Relaxed structures from a DFT study of N on O's site in HfSiO4 (I41/amd)

They can include metastable forms, forms that only their symmetry keeps from distorting, and reference structures, such as a clean host or a free molecule. Many lattices were held, and may come from another functional. Learned potentials proposed many of the starting structures, and made any amorphous part.

A supercell with the defect (16 Hf, 1 N, 63 O and 16 Si atoms, charge -1), relaxed in r2SCAN:
96
Lattice="-6.5812 -6.5812 -5.9708 -6.5812 6.5812 5.9708 -6.5812 6.5812 -5.9708" pbc="T T T"
O -13.148 0.417 -10.765
Si -13.152 1.645 -9.711
O -14.37 1.645 -8.63
O -11.941 1.645 -8.622
Hf -9.87 1.645 -8.197
O -9.878 -2.856 -7.796
O -9.874 -0.432 -7.786
O -16.458 3.714 -7.793
O -9.874 3.721 -7.786
O -13.162 3.721 -7.142
Si -9.875 -1.648 -6.713
Hf -13.169 1.645 -6.712
Si -16.453 4.931 -6.717
Si -9.875 4.937 -6.713
O -11.086 1.644 -6.294
O -8.659 1.645 -6.308
O -11.091 -1.648 -5.638
O -8.663 -1.645 -5.636
O -17.668 4.94 -5.64
O -15.241 4.93 -5.637
O -11.091 4.937 -5.638
O -8.664 4.935 -5.636
Hf -6.587 -1.654 -5.226
Si -9.867 1.645 -5.217
Hf -13.165 4.923 -5.225
Hf -6.587 4.944 -5.226
O -6.567 -3.709 -4.795
O -13.201 0.434 -4.841
O -6.582 0.431 -4.812
O -13.201 2.855 -4.841
O -6.582 2.859 -4.812
O -13.158 7.006 -4.805
O -9.842 0.417 -4.164
O -9.842 2.872 -4.164
O -9.862 7.011 -4.152
O -16.43 7.009 -4.122
Hf -9.872 -1.635 -3.727
Si -13.15 1.645 -3.726
Si -6.588 1.645 -3.729
Hf -16.455 4.932 -3.729
Hf -9.872 4.925 -3.727
Si -13.158 8.226 -3.735
O -7.794 -1.648 -3.318
O -5.364 -1.637 -3.314
O -14.379 4.935 -3.317
O -11.951 4.931 -3.315
O -7.795 4.937 -3.318
O -5.364 4.927 -3.314
O -14.431 1.645 -2.703
O -5.362 1.645 -2.661
O -14.371 8.226 -2.653
O -11.941 8.226 -2.661
N -11.939 1.645 -2.612
O -7.789 1.645 -2.648
Si -6.581 -1.643 -2.242
Hf -9.95 1.645 -2.226
Hf -3.285 1.645 -2.236
Si -13.166 4.937 -2.238
Si -6.581 4.933 -2.242
Hf -9.867 8.226 -2.249
O -9.852 -0.445 -1.823
O -3.297 -0.436 -1.826
O -9.853 3.735 -1.823
O -9.877 6.156 -1.822
O -6.58 -0.435 -1.159
O -6.58 3.725 -1.158
O -6.58 6.15 -1.171
O -13.157 6.162 -1.171
O -13.157 10.29 -1.171
O -13.203 3.751 -1.137
Hf -13.109 1.645 -0.821
Hf -6.59 1.645 -0.757
Si -9.872 4.94 -0.746
Hf -13.162 8.226 -0.745
O -2.072 1.645 -0.35
O -11.072 1.644 -0.265
O -8.634 1.645 -0.298
O -4.507 1.644 -0.326
O -11.091 8.226 -0.336
O -8.671 8.226 -0.345
O -11.087 4.931 0.331
O -8.66 4.941 0.334
Si -3.275 1.645 0.736
Hf -6.584 4.947 0.746
Si -9.878 8.226 0.742
Si -9.842 1.645 0.774
O -6.577 2.864 1.166
O -9.849 2.862 1.849
O -3.281 2.86 1.818
O -9.889 7.007 1.812
O -9.888 9.445 1.812
Hf -9.873 4.939 2.241
O -7.798 4.935 2.654
O -5.37 4.941 2.656
Si -6.585 4.934 3.733
O -6.621 6.12 4.834

A supercell with the defect (16 Hf, 1 N, 63 O and 16 Si atoms, charge -1), relaxed in HSE06:
96
Lattice="-6.5812 -6.5812 -5.9708 -6.5812 6.5812 5.9708 -6.5812 6.5812 -5.9708" pbc="T T T"
O -13.148 0.419 -10.766
Si -13.152 1.645 -9.711
O -14.368 1.645 -8.627
O -11.944 1.644 -8.62
Hf -9.87 1.645 -8.198
O -9.878 -2.853 -7.798
O -9.873 -0.435 -7.788
O -16.458 3.717 -7.795
O -9.873 3.724 -7.788
O -13.162 3.724 -7.139
Si -9.875 -1.648 -6.713
Hf -13.169 1.645 -6.712
Si -16.453 4.93 -6.717
Si -9.875 4.937 -6.713
O -11.083 1.645 -6.298
O -8.662 1.645 -6.31
O -11.088 -1.647 -5.637
O -8.666 -1.645 -5.634
O -17.665 4.939 -5.637
O -15.244 4.93 -5.635
O -11.088 4.936 -5.637
O -8.666 4.934 -5.634
Hf -6.587 -1.656 -5.226
Si -9.868 1.645 -5.218
Hf -13.165 4.923 -5.225
Hf -6.587 4.945 -5.226
O -6.567 -3.711 -4.796
O -13.198 0.437 -4.843
O -6.582 0.433 -4.814
O -13.197 2.853 -4.843
O -6.582 2.856 -4.814
O -13.159 7.009 -4.807
O -9.846 0.42 -4.162
O -9.846 2.87 -4.163
O -9.863 7.014 -4.15
O -16.432 7.011 -4.12
Hf -9.873 -1.635 -3.727
Si -13.149 1.644 -3.726
Si -6.586 1.645 -3.729
Hf -16.454 4.931 -3.729
Hf -9.872 4.925 -3.728
Si -13.159 8.226 -3.735
O -7.792 -1.646 -3.319
O -5.366 -1.638 -3.316
O -14.376 4.934 -3.318
O -11.954 4.932 -3.318
O -7.792 4.937 -3.319
O -5.366 4.928 -3.316
O -14.428 1.644 -2.7
O -5.363 1.644 -2.659
O -14.369 8.226 -2.651
O -11.944 8.226 -2.659
N -11.942 1.644 -2.606
O -7.784 1.644 -2.646
Si -6.581 -1.643 -2.242
Hf -9.955 1.645 -2.227
Hf -3.283 1.645 -2.235
Si -13.165 4.938 -2.238
Si -6.581 4.933 -2.242
Hf -9.867 8.226 -2.249
O -9.856 -0.448 -1.825
O -3.296 -0.439 -1.827
O -9.856 3.737 -1.825
O -9.877 6.154 -1.824
O -6.58 -0.438 -1.157
O -6.58 3.728 -1.157
O -6.581 6.147 -1.168
O -13.157 6.16 -1.169
O -13.157 10.293 -1.169
O -13.199 3.754 -1.135
Hf -13.107 1.645 -0.824
Hf -6.592 1.645 -0.758
Si -9.872 4.94 -0.746
Hf -13.161 8.226 -0.744
O -2.077 1.645 -0.352
O -11.069 1.645 -0.268
O -8.637 1.645 -0.299
O -4.505 1.645 -0.328
O -11.088 8.226 -0.338
O -8.673 8.226 -0.346
O -11.084 4.931 0.333
O -8.662 4.94 0.336
Si -3.277 1.645 0.736
Hf -6.584 4.947 0.746
Si -9.878 8.226 0.743
Si -9.843 1.645 0.774
O -6.578 2.862 1.164
O -3.282 2.858 1.821
O -9.886 7.01 1.814
O -9.886 9.443 1.814
O -9.85 2.86 1.85
Hf -9.873 4.94 2.242
O -7.795 4.937 2.652
O -5.372 4.939 2.653
Si -6.584 4.933 3.733
O -6.619 6.117 4.836

A supercell with the defect (16 Hf, 1 N, 63 O and 16 Si atoms, charge -1), relaxed in PBEsol:
96
Lattice="-6.5812 -6.5812 -5.9708 -6.5812 6.5812 5.9708 -6.5812 6.5812 -5.9708" pbc="T T T"
O -13.148 0.416 -10.777
Si -13.152 1.645 -9.712
O -14.373 1.645 -8.621
O -11.939 1.645 -8.613
Hf -9.87 1.645 -8.197
O -9.879 -2.859 -7.806
O -9.874 -0.43 -7.796
O -16.459 3.713 -7.803
O -9.874 3.72 -7.796
O -13.161 3.719 -7.132
Si -9.875 -1.648 -6.713
Hf -13.169 1.645 -6.713
Si -16.453 4.931 -6.717
Si -9.875 4.937 -6.713
O -11.089 1.645 -6.303
O -8.657 1.645 -6.317
O -11.093 -1.647 -5.629
O -8.661 -1.645 -5.626
O -17.67 4.94 -5.63
O -15.239 4.929 -5.627
O -11.093 4.937 -5.629
O -8.661 4.934 -5.627
Hf -6.587 -1.654 -5.226
Si -9.868 1.645 -5.216
Hf -13.165 4.922 -5.225
Hf -6.587 4.943 -5.226
O -6.566 -3.707 -4.806
O -13.202 0.432 -4.85
O -6.582 0.429 -4.822
O -13.202 2.857 -4.85
O -6.582 2.861 -4.822
O -13.159 7.004 -4.815
O -9.842 0.415 -4.153
O -9.841 2.875 -4.153
O -16.431 7.006 -4.113
O -9.862 7.008 -4.143
Hf -9.873 -1.636 -3.727
Si -13.148 1.645 -3.725
Si -6.588 1.645 -3.729
Hf -16.454 4.932 -3.729
Hf -9.873 4.925 -3.727
Si -13.159 8.226 -3.736
O -7.797 -1.647 -3.327
O -5.362 -1.637 -3.324
O -14.382 4.935 -3.326
O -11.949 4.929 -3.325
O -7.797 4.938 -3.327
O -5.362 4.927 -3.324
O -14.433 1.645 -2.693
O -5.36 1.645 -2.651
O -11.94 8.226 -2.651
N -11.935 1.645 -2.604
O -7.792 1.644 -2.639
O -14.374 8.226 -2.644
Si -6.581 -1.643 -2.242
Hf -9.946 1.645 -2.224
Hf -3.285 1.645 -2.236
Si -13.166 4.936 -2.238
Si -6.581 4.933 -2.242
Hf -9.867 8.226 -2.249
O -9.852 -0.442 -1.832
O -3.298 -0.433 -1.835
O -9.852 3.732 -1.832
O -9.878 6.158 -1.832
O -13.156 6.163 -1.161
O -6.58 6.152 -1.161
O -13.156 10.289 -1.161
O -6.579 -0.433 -1.149
O -13.203 3.747 -1.128
O -6.579 3.723 -1.149
Hf -13.111 1.645 -0.819
Hf -6.589 1.645 -0.756
Si -9.872 4.94 -0.746
Hf -13.162 8.226 -0.745
O -2.069 1.645 -0.36
O -8.669 8.226 -0.355
O -11.075 1.645 -0.275
O -8.633 1.645 -0.308
O -4.509 1.645 -0.335
O -11.093 8.226 -0.346
O -11.089 4.93 0.341
O -8.658 4.941 0.344
Si -3.275 1.645 0.736
Hf -6.584 4.948 0.746
Si -9.878 8.226 0.742
Si -9.843 1.645 0.774
O -6.578 2.867 1.156
O -3.282 2.863 1.828
O -9.888 7.005 1.822
O -9.888 9.447 1.822
O -9.85 2.865 1.857
Hf -9.873 4.939 2.241
O -7.8 4.937 2.645
O -5.368 4.942 2.646
Si -6.584 4.935 3.733
O -6.622 6.124 4.843

A supercell with the defect (16 Hf, 1 N, 63 O and 16 Si atoms, charge -1), relaxed in RPBE:
96
Lattice="-6.5812 -6.5812 -5.9708 -6.5812 6.5812 5.9708 -6.5812 6.5812 -5.9708" pbc="T T T"
O -13.148 0.412 -10.767
Si -13.152 1.645 -9.712
O -14.376 1.645 -8.631
O -11.935 1.644 -8.623
Hf -9.87 1.645 -8.197
O -9.879 -2.862 -7.795
O -9.875 -0.426 -7.785
O -16.461 3.709 -7.793
O -9.875 3.716 -7.786
O -13.161 3.715 -7.143
Si -9.876 -1.648 -6.713
Hf -13.168 1.645 -6.712
Si -16.453 4.931 -6.717
Si -9.876 4.937 -6.713
O -11.093 1.645 -6.293
O -8.654 1.645 -6.307
O -11.097 -1.648 -5.638
O -8.658 -1.644 -5.636
O -17.674 4.943 -5.641
O -15.236 4.928 -5.637
O -11.097 4.937 -5.638
O -8.658 4.933 -5.637
Hf -6.587 -1.654 -5.226
Si -9.868 1.645 -5.216
Hf -13.165 4.923 -5.225
Hf -6.587 4.944 -5.226
O -6.567 -3.704 -4.796
O -13.2 0.429 -4.839
O -6.582 0.425 -4.812
O -13.201 2.861 -4.839
O -6.582 2.865 -4.811
O -13.158 7 -4.805
O -9.842 0.412 -4.164
O -9.841 2.878 -4.164
O -9.861 7.005 -4.154
O -16.43 7.002 -4.124
Hf -9.873 -1.636 -3.727
Si -13.145 1.645 -3.725
Si -6.589 1.645 -3.728
Hf -16.455 4.932 -3.73
Hf -9.873 4.925 -3.727
Si -13.158 8.226 -3.736
O -7.801 -1.648 -3.316
O -5.358 -1.637 -3.314
O -14.385 4.936 -3.316
O -11.945 4.927 -3.314
O -7.801 4.939 -3.317
O -5.358 4.927 -3.314
O -14.434 1.644 -2.704
O -5.357 1.645 -2.661
O -14.377 8.226 -2.654
O -11.936 8.226 -2.662
N -11.932 1.645 -2.612
O -7.797 1.644 -2.649
Si -6.581 -1.643 -2.242
Hf -9.947 1.645 -2.225
Hf -3.284 1.645 -2.235
Si -13.166 4.936 -2.238
Si -6.581 4.933 -2.242
Hf -9.867 8.226 -2.25
O -9.849 -0.438 -1.822
O -3.298 -0.429 -1.824
O -9.849 3.728 -1.822
O -9.88 6.162 -1.822
O -6.58 -0.43 -1.159
O -6.58 3.719 -1.159
O -13.155 6.166 -1.172
O -6.579 6.156 -1.172
O -13.155 10.286 -1.172
O -13.207 3.743 -1.138
Hf -13.108 1.645 -0.821
Hf -6.589 1.645 -0.757
Si -9.872 4.939 -0.746
Hf -13.162 8.226 -0.745
O -11.079 1.645 -0.264
O -8.629 1.645 -0.299
O -4.512 1.645 -0.325
O -2.063 1.645 -0.349
O -11.097 8.226 -0.336
O -8.665 8.226 -0.344
O -11.093 4.927 0.33
O -8.654 4.942 0.333
Si -3.273 1.645 0.735
Hf -6.584 4.948 0.746
Si -9.878 8.226 0.742
Si -9.842 1.645 0.774
O -6.576 2.871 1.166
O -9.849 2.868 1.847
O -3.281 2.866 1.817
O -9.89 7.001 1.811
O -9.889 9.451 1.812
Hf -9.874 4.939 2.241
O -7.804 4.935 2.655
O -5.364 4.944 2.657
Si -6.585 4.935 3.733
O -6.626 6.127 4.833
